Relaxed structures from a DFT study of interstitial F at the coincidence interface of tetragonal WSi2(110) with Ta-terminated WC-type TaN(0001)

They can include metastable forms and reference structures, such as a clean host or a free molecule. Learned potentials proposed many of the starting structures, and made any amorphous part.

A periodic cell (FN27Si48Ta36W24), relaxed in r2SCAN with the first 30 atoms held:
136
Lattice="9.0291 0 0 4.4596 7.8509 0 -0.1231 0.2119 24.719" pbc="T T T"
Si 3.441 1.453 0.026
Si 12.507 6.702 0.018
N 5.983 5.327 20.612
N 1.55 2.692 20.703
N 4.555 2.67 20.68
N 7.56 2.696 20.681
N 3.017 5.288 20.718
N 9.033 5.284 20.68
N 4.517 7.924 20.723
N 7.547 7.917 20.694
N 10.522 7.92 20.73
Ta 7.423 4.5 22.035
Ta 6.108 1.781 22.132
Ta 4.52 4.399 22.071
Ta 9.045 6.99 22.148
Ta 6.052 7.072 22.096
Ta 3.102 1.817 22.225
Ta 9.1 1.89 22.154
Ta 10.508 4.349 22.18
Ta 12.052 7.009 22.234
Si 5.632 5.585 24.294
Si 10.167 2.918 24.442
Si 5.564 3.06 24.399
Si 10.132 5.704 24.447
Si 7.736 6.951 24.427
W 5.571 0.404 24.542
Si 7.836 1.638 24.463
W 3.317 4.338 24.533
W 1.064 0.369 24.561
W 7.966 4.25 24.55
Si 6.88 3.457 2.02
Si 4.61 4.763 2.04
Si 9.12 4.758 2.043
Si 2.345 0.821 2.12
Si 6.875 0.841 2.055
W 9.138 2.135 2.076
W 4.627 2.159 2.069
Si 2.352 3.46 2.058
W 6.856 6.063 2.058
W 11.35 6.069 2.087
Si 4.6 7.383 2.119
Si 9.091 7.378 2.06
W 1.265 0.189 4.346
W 5.777 0.195 4.331
Si 3.523 1.509 4.34
Si 8.036 1.512 4.326
Si 5.759 2.809 4.338
Si 10.264 2.806 4.329
W 3.497 4.12 4.325
W 8.009 4.119 4.323
Si 5.754 5.426 4.324
Si 10.263 5.43 4.346
Si 7.981 6.725 4.319
Si 12.494 6.729 4.347
Si 2.392 0.854 6.618
Si 6.922 0.855 6.587
W 4.651 2.164 6.592
W 9.172 2.166 6.594
Si 2.396 3.477 6.601
Si 6.914 3.476 6.598
Si 4.623 4.776 6.593
Si 9.148 4.778 6.577
W 6.881 6.094 6.58
W 11.405 6.089 6.602
Si 4.623 7.409 6.62
Si 9.147 7.407 6.602
W 5.832 0.208 8.845
Si 5.778 2.804 8.841
W 8.043 4.148 8.808
Si 5.777 5.468 8.831
Si 8.009 6.745 8.821
W 1.292 0.225 8.869
Si 3.542 1.514 8.894
Si 8.072 1.523 8.913
Si 10.309 2.836 8.884
W 3.525 4.136 8.871
Si 10.3 5.445 8.878
Si 12.538 6.763 8.912
Si 6.953 3.508 10.945
Si 9.149 7.402 10.926
Si 4.698 4.839 11.021
W 4.661 2.116 11.087
W 9.213 2.312 11.108
W 6.916 6.101 11.061
W 11.419 6.077 11.126
Si 2.403 0.761 11.209
Si 2.505 3.479 11.228
Si 9.138 4.89 11.211
Si 6.999 0.883 11.367
Si 4.599 7.469 11.378
F 6.031 3.564 13.236
Ta 2.941 1.843 13.522
Ta 10.453 4.397 13.494
Ta 4.209 4.455 13.496
Ta 7.763 4.526 13.498
Ta 9.013 7.061 13.464
Ta 8.952 1.661 13.627
Ta 6.022 7.014 13.57
Ta 11.977 7.041 13.629
Ta 5.915 1.583 13.659
N 1.462 2.648 15.003
N 4.445 2.628 15.017
N 7.551 2.625 15.027
N 2.948 5.291 15.02
N 5.992 5.342 14.993
N 9.027 5.294 15.001
N 7.466 7.913 14.997
N 4.462 7.858 15.073
N 10.467 7.876 15.07
Ta 2.999 1.791 16.415
Ta 6.02 1.796 16.441
Ta 9.028 1.786 16.443
Ta 4.5 4.408 16.388
Ta 7.499 4.408 16.381
Ta 10.515 4.407 16.412
Ta 5.986 7.023 16.42
Ta 8.99 7.026 16.418
Ta 11.998 7.017 16.457
N 4.514 2.67 17.847
N 7.528 2.673 17.849
N 6.002 5.284 17.821
N 9.017 5.29 17.835
N 1.515 2.671 17.863
N 2.992 5.286 17.855
N 4.475 7.901 17.875
N 7.501 7.908 17.851
N 10.502 7.898 17.872
Ta 4.511 4.424 19.249
Ta 7.521 4.424 19.241
Ta 3.04 1.803 19.294
Ta 6.048 1.804 19.282
Ta 9.053 1.803 19.297
Ta 10.537 4.423 19.289
Ta 6.001 7.046 19.264
Ta 9.017 7.033 19.283
Ta 12.025 7.039 19.315

A periodic cell (FN27Si48Ta36W24), relaxed in r2SCAN with the first 30 atoms held:
136
Lattice="9.0291 0 0 4.4596 7.8509 0 -0.1231 0.2119 24.719" pbc="T T T"
Si 3.441 1.453 0.026
Si 12.507 6.702 0.018
N 5.983 5.327 20.612
N 1.55 2.692 20.703
N 4.555 2.67 20.68
N 7.56 2.696 20.681
N 3.017 5.288 20.718
N 9.033 5.284 20.68
N 4.517 7.924 20.723
N 7.547 7.917 20.694
N 10.522 7.92 20.73
Ta 7.423 4.5 22.035
Ta 6.108 1.781 22.132
Ta 4.52 4.399 22.071
Ta 9.045 6.99 22.148
Ta 6.052 7.072 22.096
Ta 3.102 1.817 22.225
Ta 9.1 1.89 22.154
Ta 10.508 4.349 22.18
Ta 12.052 7.009 22.234
Si 5.632 5.585 24.294
Si 10.167 2.918 24.442
Si 5.564 3.06 24.399
Si 10.132 5.704 24.447
Si 7.736 6.951 24.427
W 5.571 0.404 24.542
Si 7.836 1.638 24.463
W 3.317 4.338 24.533
W 1.064 0.369 24.561
W 7.966 4.25 24.55
Si 6.873 3.45 2.018
Si 4.603 4.756 2.037
Si 9.112 4.75 2.042
Si 2.338 0.814 2.116
Si 6.867 0.834 2.051
W 9.13 2.128 2.073
W 4.621 2.152 2.068
Si 2.345 3.454 2.053
W 6.848 6.056 2.055
W 11.342 6.062 2.084
Si 4.593 7.376 2.116
Si 9.083 7.37 2.055
W 1.251 0.174 4.343
W 5.761 0.181 4.324
Si 3.511 1.497 4.336
Si 8.021 1.499 4.318
Si 5.745 2.796 4.334
Si 10.25 2.794 4.317
W 3.483 4.106 4.32
W 7.995 4.106 4.324
Si 5.74 5.412 4.319
Si 10.246 5.415 4.345
Si 7.964 6.709 4.31
Si 12.478 6.714 4.34
Si 2.372 0.834 6.611
Si 6.898 0.835 6.572
W 4.633 2.145 6.591
W 9.154 2.146 6.58
Si 2.373 3.458 6.582
Si 6.895 3.46 6.597
Si 4.603 4.755 6.587
Si 9.121 4.752 6.603
W 6.86 6.072 6.581
W 11.379 6.071 6.597
Si 4.605 7.387 6.607
Si 9.117 7.382 6.57
W 5.788 0.184 8.815
Si 8.076 1.524 8.832
W 3.497 4.106 8.849
W 8.014 4.118 8.848
Si 5.767 5.432 8.827
Si 7.974 6.712 8.827
W 1.272 0.195 8.867
Si 3.516 1.491 8.865
Si 5.767 2.807 8.863
Si 10.293 2.817 8.885
Si 10.266 5.416 8.876
Si 12.519 6.724 8.887
Si 6.955 0.843 10.92
Si 4.647 4.809 10.948
Si 9.11 7.375 10.945
W 4.666 2.095 11.099
W 9.218 2.256 11.079
W 6.854 6.042 11.09
W 11.393 6.08 11.127
Si 2.393 0.731 11.215
Si 6.865 3.413 11.239
Si 2.478 3.46 11.209
Si 9.095 4.835 11.229
Si 4.579 7.43 11.371
F 7.423 0.928 13.171
Ta 2.938 1.823 13.525
Ta 4.461 4.433 13.461
Ta 7.596 4.403 13.533
Ta 10.442 4.395 13.508
Ta 9.034 7.003 13.473
Ta 5.764 1.998 13.594
Ta 6.038 7.064 13.567
Ta 9.188 1.786 13.697
Ta 12.053 6.811 13.662
N 4.473 2.691 15.024
N 7.535 2.709 15.027
N 2.985 5.256 15.027
N 6.016 5.299 14.972
N 9.034 5.292 14.99
N 7.5 7.924 14.995
N 10.459 7.879 15.024
N 1.496 2.685 15.057
N 4.498 7.87 15.068
Ta 3.018 1.806 16.43
Ta 6.037 1.799 16.416
Ta 4.509 4.421 16.408
Ta 7.517 4.423 16.399
Ta 10.533 4.416 16.428
Ta 6.002 7.033 16.421
Ta 9.01 7.042 16.402
Ta 9.035 1.801 16.459
Ta 12.011 7.038 16.45
N 4.524 2.675 17.848
N 6.011 5.295 17.828
N 9.03 5.299 17.839
N 7.51 7.918 17.85
N 1.526 2.679 17.873
N 7.537 2.677 17.85
N 3.002 5.295 17.859
N 4.486 7.912 17.872
N 10.512 7.911 17.857
Ta 7.526 4.429 19.247
Ta 3.046 1.807 19.298
Ta 6.052 1.809 19.277
Ta 9.058 1.808 19.301
Ta 4.517 4.428 19.255
Ta 10.542 4.429 19.295
Ta 9.023 7.038 19.28
Ta 12.029 7.043 19.311
Ta 6.006 7.05 19.265

A periodic cell (FN27Si48Ta36W24), relaxed in r2SCAN with the first 30 atoms held:
136
Lattice="9.0291 0 0 4.4596 7.8509 0 -0.1231 0.2119 24.719" pbc="T T T"
Si 3.441 1.453 0.026
Si 12.507 6.702 0.018
N 5.983 5.327 20.612
N 1.55 2.692 20.703
N 4.555 2.67 20.68
N 7.56 2.696 20.681
N 3.017 5.288 20.718
N 9.033 5.284 20.68
N 4.517 7.924 20.723
N 7.547 7.917 20.694
N 10.522 7.92 20.73
Ta 7.423 4.5 22.035
Ta 6.108 1.781 22.132
Ta 4.52 4.399 22.071
Ta 9.045 6.99 22.148
Ta 6.052 7.072 22.096
Ta 3.102 1.817 22.225
Ta 9.1 1.89 22.154
Ta 10.508 4.349 22.18
Ta 12.052 7.009 22.234
Si 5.632 5.585 24.294
Si 10.167 2.918 24.442
Si 5.564 3.06 24.399
Si 10.132 5.704 24.447
Si 7.736 6.951 24.427
W 5.571 0.404 24.542
Si 7.836 1.638 24.463
W 3.317 4.338 24.533
W 1.064 0.369 24.561
W 7.966 4.25 24.55
Si 6.875 3.451 2.022
Si 4.604 4.757 2.042
Si 9.113 4.751 2.046
Si 2.339 0.815 2.12
Si 6.869 0.835 2.057
W 9.131 2.129 2.078
W 4.622 2.153 2.072
Si 2.346 3.454 2.058
W 6.85 6.057 2.06
W 11.344 6.063 2.089
Si 4.594 7.376 2.12
Si 9.085 7.372 2.06
W 1.254 0.177 4.349
W 5.765 0.184 4.335
Si 3.515 1.5 4.342
Si 8.024 1.501 4.328
Si 5.749 2.799 4.343
Si 10.251 2.795 4.331
W 3.485 4.108 4.329
W 7.998 4.107 4.332
Si 5.743 5.414 4.325
Si 7.97 6.712 4.32
Si 12.48 6.717 4.349
Si 10.249 5.417 4.352
Si 2.379 0.839 6.607
Si 6.904 0.841 6.591
W 9.156 2.146 6.602
W 4.636 2.151 6.601
Si 2.376 3.461 6.597
Si 6.898 3.458 6.612
Si 4.606 4.758 6.594
Si 9.124 4.755 6.609
W 6.864 6.078 6.587
W 11.384 6.072 6.607
Si 4.606 7.392 6.62
Si 9.13 7.391 6.601
W 5.805 0.198 8.846
Si 5.768 5.424 8.824
Si 7.985 6.717 8.82
W 1.272 0.197 8.878
Si 3.525 1.498 8.879
Si 8.048 1.515 8.918
Si 5.774 2.794 8.887
Si 10.286 2.814 8.888
W 3.502 4.106 8.867
W 8.018 4.117 8.856
Si 10.27 5.423 8.895
Si 12.509 6.744 8.891
Si 9.109 7.38 10.909
Si 4.664 4.792 10.969
W 4.656 2.103 11.116
W 9.225 2.278 11.112
W 6.888 6.067 11.061
W 11.383 6.068 11.109
Si 2.438 0.741 11.212
Si 6.868 3.437 11.205
Si 2.486 3.468 11.235
Si 9.093 4.851 11.241
Si 4.624 7.491 11.186
Si 6.972 0.811 11.327
F 4.512 6.136 13.392
Ta 9.042 7.063 13.448
Ta 2.922 1.838 13.52
Ta 4.424 4.159 13.472
Ta 7.577 4.415 13.53
Ta 10.438 4.406 13.507
Ta 6.229 7.153 13.548
Ta 8.965 1.664 13.641
Ta 6.014 1.835 13.59
Ta 11.79 7.117 13.626
N 1.464 2.668 15.011
N 4.505 2.652 14.991
N 7.526 2.673 15.028
N 2.914 5.256 15.014
N 6.091 5.271 15.007
N 9.026 5.291 14.987
N 7.511 7.943 15.01
N 10.471 7.92 15.048
N 4.468 7.929 15.103
Ta 3.017 1.807 16.417
Ta 6.028 1.806 16.433
Ta 4.509 4.425 16.38
Ta 7.52 4.422 16.4
Ta 10.523 4.412 16.408
Ta 5.995 7.029 16.409
Ta 9.005 7.045 16.409
Ta 12.015 7.028 16.444
Ta 9.036 1.799 16.451
N 4.521 2.678 17.842
N 3.002 5.294 17.849
N 6.009 5.295 17.822
N 9.026 5.304 17.84
N 7.507 7.917 17.846
N 1.525 2.676 17.865
N 7.533 2.676 17.857
N 4.485 7.906 17.871
N 10.509 7.909 17.864
Ta 4.516 4.428 19.246
Ta 7.526 4.428 19.247
Ta 3.044 1.807 19.293
Ta 6.052 1.808 19.282
Ta 9.057 1.806 19.299
Ta 10.541 4.428 19.289
Ta 6.006 7.049 19.26
Ta 9.022 7.038 19.28
Ta 12.028 7.042 19.309

A periodic cell (FN27Si48Ta36W24), relaxed in r2SCAN with the first 30 atoms held:
136
Lattice="9.0291 0 0 4.4596 7.8509 0 -0.1231 0.2119 24.719" pbc="T T T"
Si 3.441 1.453 0.026
Si 12.507 6.702 0.018
N 5.983 5.327 20.612
N 1.55 2.692 20.703
N 4.555 2.67 20.68
N 7.56 2.696 20.681
N 3.017 5.288 20.718
N 9.033 5.284 20.68
N 4.517 7.924 20.723
N 7.547 7.917 20.694
N 10.522 7.92 20.73
Ta 7.423 4.5 22.035
Ta 6.108 1.781 22.132
Ta 4.52 4.399 22.071
Ta 9.045 6.99 22.148
Ta 6.052 7.072 22.096
Ta 3.102 1.817 22.225
Ta 9.1 1.89 22.154
Ta 10.508 4.349 22.18
Ta 12.052 7.009 22.234
Si 5.632 5.585 24.294
Si 10.167 2.918 24.442
Si 5.564 3.06 24.399
Si 10.132 5.704 24.447
Si 7.736 6.951 24.427
W 5.571 0.404 24.542
Si 7.836 1.638 24.463
W 3.317 4.338 24.533
W 1.064 0.369 24.561
W 7.966 4.25 24.55
Si 6.859 3.472 2.023
Si 4.589 4.776 2.043
Si 9.097 4.772 2.047
Si 2.323 0.836 2.121
Si 6.854 0.855 2.057
W 9.115 2.148 2.079
W 4.606 2.173 2.072
Si 2.33 3.473 2.057
W 6.834 6.077 2.061
W 11.329 6.083 2.088
Si 4.578 7.397 2.121
Si 9.069 7.392 2.062
W 5.734 0.222 4.333
Si 3.483 1.536 4.343
Si 7.994 1.538 4.331
Si 5.721 2.836 4.342
Si 10.22 2.832 4.332
W 3.455 4.145 4.329
W 7.969 4.145 4.33
Si 5.714 5.452 4.327
Si 7.94 6.75 4.323
W 1.222 0.215 4.351
Si 10.219 5.456 4.352
Si 12.45 6.755 4.35
Si 2.331 0.89 6.623
Si 6.861 0.896 6.598
W 4.595 2.202 6.596
W 9.11 2.202 6.605
Si 2.33 3.515 6.591
Si 6.859 3.515 6.609
Si 4.564 4.816 6.593
Si 9.082 4.812 6.611
W 6.822 6.132 6.589
W 11.339 6.133 6.602
Si 4.562 7.449 6.622
Si 9.084 7.445 6.6
W 3.436 4.2 8.836
Si 5.717 5.514 8.834
Si 7.932 6.788 8.841
W 1.222 0.272 8.885
W 5.759 0.254 8.852
Si 3.455 1.573 8.866
Si 7.995 1.579 8.936
Si 5.721 2.879 8.853
Si 10.222 2.881 8.901
W 7.965 4.193 8.856
Si 10.219 5.492 8.886
Si 12.466 6.812 8.904
Si 4.576 4.916 10.927
Si 9.031 7.496 10.945
W 4.588 2.287 10.98
W 6.808 6.143 11.118
W 11.339 6.131 11.138
Si 2.348 0.843 11.23
W 9.101 2.361 11.153
Si 2.412 3.534 11.187
Si 6.758 3.556 11.176
Si 9.048 4.913 11.249
Si 6.86 0.86 11.252
Si 4.548 7.534 11.41
F 4.534 0.817 13.336
Ta 4.511 4.432 13.447
Ta 2.848 1.957 13.495
Ta 6.215 1.96 13.514
Ta 7.604 4.385 13.536
Ta 10.485 4.388 13.521
Ta 9.06 6.682 13.488
Ta 6.044 7.035 13.6
Ta 12.005 7.036 13.619
Ta 9.063 1.644 13.666
N 1.51 2.656 15.041
N 4.54 2.709 14.972
N 7.569 2.651 15.035
N 9.051 5.233 15.036
N 3.018 5.272 14.976
N 6.023 5.273 14.971
N 7.455 7.847 15.037
N 10.572 7.837 15.04
N 4.501 7.842 15.09
Ta 3.046 1.777 16.395
Ta 6.049 1.776 16.398
Ta 4.529 4.395 16.382
Ta 7.535 4.39 16.408
Ta 10.553 4.387 16.419
Ta 6.014 7.008 16.435
Ta 9.023 7.019 16.397
Ta 9.061 1.777 16.459
Ta 12.034 7.008 16.451
N 4.538 2.657 17.832
N 7.548 2.66 17.85
N 6.024 5.27 17.829
N 9.042 5.28 17.84
N 7.524 7.904 17.846
N 1.543 2.661 17.865
N 3.015 5.275 17.853
N 4.498 7.897 17.879
N 10.522 7.896 17.854
Ta 4.524 4.417 19.248
Ta 7.533 4.419 19.248
Ta 3.054 1.799 19.287
Ta 6.059 1.8 19.271
Ta 9.065 1.798 19.3
Ta 10.55 4.419 19.291
Ta 6.013 7.042 19.268
Ta 9.03 7.029 19.276
Ta 12.035 7.035 19.312

A periodic cell (FN27Si48Ta36W24), relaxed in r2SCAN with the first 30 atoms held:
136
Lattice="9.0291 0 0 4.4596 7.8509 0 -0.1231 0.2119 24.719" pbc="T T T"
Si 3.441 1.453 0.026
Si 12.507 6.702 0.018
N 5.983 5.327 20.612
N 1.55 2.692 20.703
N 4.555 2.67 20.68
N 7.56 2.696 20.681
N 3.017 5.288 20.718
N 9.033 5.284 20.68
N 4.517 7.924 20.723
N 7.547 7.917 20.694
N 10.522 7.92 20.73
Ta 7.423 4.5 22.035
Ta 6.108 1.781 22.132
Ta 4.52 4.399 22.071
Ta 9.045 6.99 22.148
Ta 6.052 7.072 22.096
Ta 3.102 1.817 22.225
Ta 9.1 1.89 22.154
Ta 10.508 4.349 22.18
Ta 12.052 7.009 22.234
Si 5.632 5.585 24.294
Si 10.167 2.918 24.442
Si 5.564 3.06 24.399
Si 10.132 5.704 24.447
Si 7.736 6.951 24.427
W 5.571 0.404 24.542
Si 7.836 1.638 24.463
W 3.317 4.338 24.533
W 1.064 0.369 24.561
W 7.966 4.25 24.55
Si 6.839 3.425 2.019
Si 4.565 4.729 2.045
Si 2.302 0.789 2.118
Si 6.831 0.809 2.061
W 4.586 2.127 2.077
W 9.091 2.1 2.078
Si 2.307 3.427 2.053
Si 9.075 4.724 2.053
W 6.811 6.03 2.055
W 11.308 6.037 2.083
Si 9.047 7.345 2.056
Si 4.557 7.35 2.123
W 1.183 0.125 4.349
W 5.695 0.132 4.332
Si 3.443 1.447 4.344
Si 7.952 1.449 4.33
Si 5.677 2.745 4.349
Si 10.177 2.742 4.332
W 3.411 4.056 4.326
W 7.925 4.058 4.331
Si 5.67 5.363 4.316
Si 10.178 5.367 4.349
Si 7.9 6.662 4.318
Si 12.408 6.666 4.352
Si 2.271 0.764 6.625
Si 6.798 0.764 6.603
W 4.534 2.07 6.603
W 9.047 2.071 6.6
Si 2.266 3.381 6.589
Si 6.793 3.383 6.607
Si 4.498 4.68 6.586
Si 9.021 4.68 6.614
W 6.757 6.001 6.577
W 11.279 6 6.605
Si 4.501 7.318 6.618
Si 9.026 7.315 6.593
W 3.357 4.003 8.844
W 7.896 4.007 8.848
Si 5.624 5.332 8.794
Si 7.844 6.623 8.793
W 1.126 0.124 8.88
W 5.666 0.089 8.872
Si 3.385 1.397 8.898
Si 7.905 1.413 8.922
Si 5.635 2.697 8.894
Si 10.144 2.71 8.912
Si 10.14 5.317 8.892
Si 12.379 6.638 8.902
Si 4.494 4.68 10.904
W 6.643 5.923 10.926
Si 8.932 7.23 10.921
W 4.505 2.008 11.144
W 8.979 2.141 11.142
Si 2.306 3.328 11.219
Si 6.675 3.405 11.216
Si 8.952 4.715 11.208
W 11.271 5.934 11.158
Si 2.257 0.632 11.28
Si 6.747 0.652 11.269
Si 4.494 7.261 11.28
F 7.737 6.319 13.28
Ta 4.556 4.49 13.437
Ta 3.04 1.874 13.542
Ta 6.174 1.935 13.541
Ta 7.692 4.294 13.531
Ta 10.487 4.451 13.511
Ta 9.404 7.42 13.46
Ta 12.104 7.105 13.603
Ta 5.932 7.194 13.588
Ta 9.134 1.763 13.699
N 3.122 0.203 15.026
N 1.59 2.743 15.041
N 4.595 2.742 14.956
N 6.048 5.336 14.966
N 9.148 5.289 15.029
N 3.052 5.351 14.959
N 6.163 0.155 15.058
N 7.622 2.73 15.053
N 4.561 7.907 15.099
Ta 3.092 1.86 16.422
Ta 6.107 1.864 16.426
Ta 4.575 4.468 16.375
Ta 7.587 4.477 16.392
Ta 10.598 4.464 16.414
Ta 6.077 7.077 16.421
Ta 9.077 7.086 16.386
Ta 12.084 7.077 16.45
Ta 9.11 1.842 16.467
N 4.576 2.712 17.841
N 6.057 5.328 17.822
N 9.074 5.332 17.834
N 7.559 7.95 17.846
N 1.572 2.71 17.873
N 7.586 2.713 17.855
N 3.051 5.331 17.851
N 4.535 7.94 17.875
N 10.557 7.943 17.858
Ta 4.541 4.446 19.245
Ta 7.551 4.447 19.244
Ta 3.07 1.823 19.294
Ta 6.077 1.827 19.278
Ta 9.082 1.824 19.303
Ta 10.566 4.446 19.29
Ta 6.033 7.066 19.264
Ta 9.049 7.056 19.273
Ta 12.053 7.06 19.311

A periodic cell (FN27Si48Ta36W24), relaxed in r2SCAN with the first 30 atoms held:
136
Lattice="9.0291 0 0 4.4596 7.8509 0 -0.1231 0.2119 24.719" pbc="T T T"
Si 3.441 1.453 0.026
Si 12.507 6.702 0.018
N 5.983 5.327 20.612
N 1.55 2.692 20.703
N 4.555 2.67 20.68
N 7.56 2.696 20.681
N 3.017 5.288 20.718
N 9.033 5.284 20.68
N 4.517 7.924 20.723
N 7.547 7.917 20.694
N 10.522 7.92 20.73
Ta 7.423 4.5 22.035
Ta 6.108 1.781 22.132
Ta 4.52 4.399 22.071
Ta 9.045 6.99 22.148
Ta 6.052 7.072 22.096
Ta 3.102 1.817 22.225
Ta 9.1 1.89 22.154
Ta 10.508 4.349 22.18
Ta 12.052 7.009 22.234
Si 5.632 5.585 24.294
Si 10.167 2.918 24.442
Si 5.564 3.06 24.399
Si 10.132 5.704 24.447
Si 7.736 6.951 24.427
W 5.571 0.404 24.542
Si 7.836 1.638 24.463
W 3.317 4.338 24.533
W 1.064 0.369 24.561
W 7.966 4.25 24.55
Si 6.912 3.388 2.023
Si 4.641 4.696 2.04
Si 9.151 4.687 2.045
Si 2.378 0.75 2.121
Si 6.904 0.774 2.058
W 4.657 2.093 2.073
W 9.168 2.066 2.079
Si 2.382 3.393 2.061
W 6.887 5.996 2.059
W 11.382 6 2.09
Si 4.633 7.311 2.12
Si 9.121 7.31 2.058
W 1.325 0.058 4.349
W 5.834 0.064 4.333
Si 3.585 1.38 4.343
Si 8.093 1.379 4.332
Si 5.818 2.678 4.344
Si 10.319 2.675 4.332
W 3.554 3.99 4.328
W 8.067 3.987 4.33
Si 5.814 5.295 4.325
Si 8.04 6.593 4.321
Si 12.552 6.598 4.346
Si 10.316 5.296 4.352
Si 2.484 0.664 6.615
Si 7.006 0.666 6.597
W 4.745 1.973 6.599
W 9.253 1.973 6.602
Si 2.475 3.283 6.589
Si 7.002 3.281 6.613
Si 4.71 4.584 6.59
Si 9.221 4.577 6.617
W 6.971 5.896 6.587
W 11.48 5.901 6.598
Si 4.711 7.218 6.617
Si 9.23 7.215 6.603
W 3.646 3.864 8.83
Si 5.913 5.199 8.829
Si 8.116 6.495 8.839
Si 3.66 1.274 8.89
Si 8.188 1.274 8.938
Si 1.394 2.57 8.898
Si 5.916 2.574 8.9
W 8.164 3.88 8.883
Si 10.4 5.18 8.864
Si 3.623 6.508 8.856
W 5.877 7.804 8.858
W 10.391 7.834 8.855
Si 4.845 4.475 10.916
Si 9.301 7.056 10.938
W 11.61 5.782 10.981
W 9.456 1.837 11.136
W 4.796 1.893 11.137
W 7.021 5.784 11.115
Si 2.608 0.484 11.243
Si 2.607 3.256 11.207
Si 9.244 4.536 11.226
Si 4.756 7.043 11.176
Si 7.045 0.588 11.284
Si 7.109 3.127 11.385
F 10.34 6.307 13.349
Ta 4.446 4.519 13.446
Ta 2.897 1.902 13.517
Ta 10.453 4.28 13.496
Ta 5.936 7.23 13.539
Ta 12.144 7.223 13.536
Ta 8.675 7.401 13.47
Ta 5.961 1.907 13.611
Ta 7.48 4.566 13.592
Ta 8.847 1.962 13.671
N -0.029 0.162 15.043
N 2.952 0.195 15.031
N 5.972 0.224 15.037
N 1.433 2.751 15.039
N 4.457 2.781 14.975
N 8.909 5.328 15.042
N 2.988 5.364 14.976
N 5.954 5.396 14.969
N 7.424 2.797 15.081
Ta 2.968 1.896 16.418
Ta 5.979 1.888 16.442
Ta 4.459 4.507 16.381
Ta 7.466 4.502 16.43
Ta 10.482 4.504 16.396
Ta 5.945 7.12 16.413
Ta 8.962 7.112 16.389
Ta 11.963 7.115 16.412
Ta 8.993 1.881 16.461
N 4.483 2.735 17.846
N 2.969 5.356 17.841
N 5.968 5.36 17.83
N 9.001 5.354 17.84
N 7.474 7.973 17.843
N 1.493 2.734 17.866
N 7.506 2.729 17.867
N 4.453 7.961 17.863
N 10.48 7.958 17.852
Ta 4.497 4.461 19.248
Ta 3.029 1.836 19.294
Ta 6.036 1.836 19.283
Ta 9.042 1.834 19.3
Ta 7.509 4.46 19.254
Ta 10.527 4.458 19.285
Ta 5.989 7.079 19.263
Ta 9.007 7.067 19.274
Ta 12.013 7.072 19.3
